Relaxed surfaces of N7Nb8Hg2 (P-3m1)

Miller indices refer to the conventional cell with roughly a = 3.0 Å, c = 26.9 Å. A slab's termination, or an adsorbate's site, needn't be the most stable one. Unless it was free, the lattice is the bulk crystal's, which may come from another functional.

A (0001) slab (2 Hg, 7 N and 8 Nb atoms), relaxed in r2SCAN:
17
Lattice="2.9865 0 0 -1.4933 2.5864 0 0 0 39.1444" pbc="T T F"
Hg 1.493 0.862 7.365
Nb 0 1.724 9.882
N 0 0 11.262
Nb 1.493 0.862 12.613
N 0 0 14.018
Nb 0 1.724 15.401
N 0 0 16.792
Nb 1.493 0.862 18.181
N 0 0 19.572
Nb 0 1.724 20.964
N 0 0 22.352
Nb 1.493 0.862 23.744
N 0 0 25.127
Nb 0 1.724 26.532
N 0 0 27.883
Nb 1.493 0.862 29.262
Hg 0 1.724 31.779
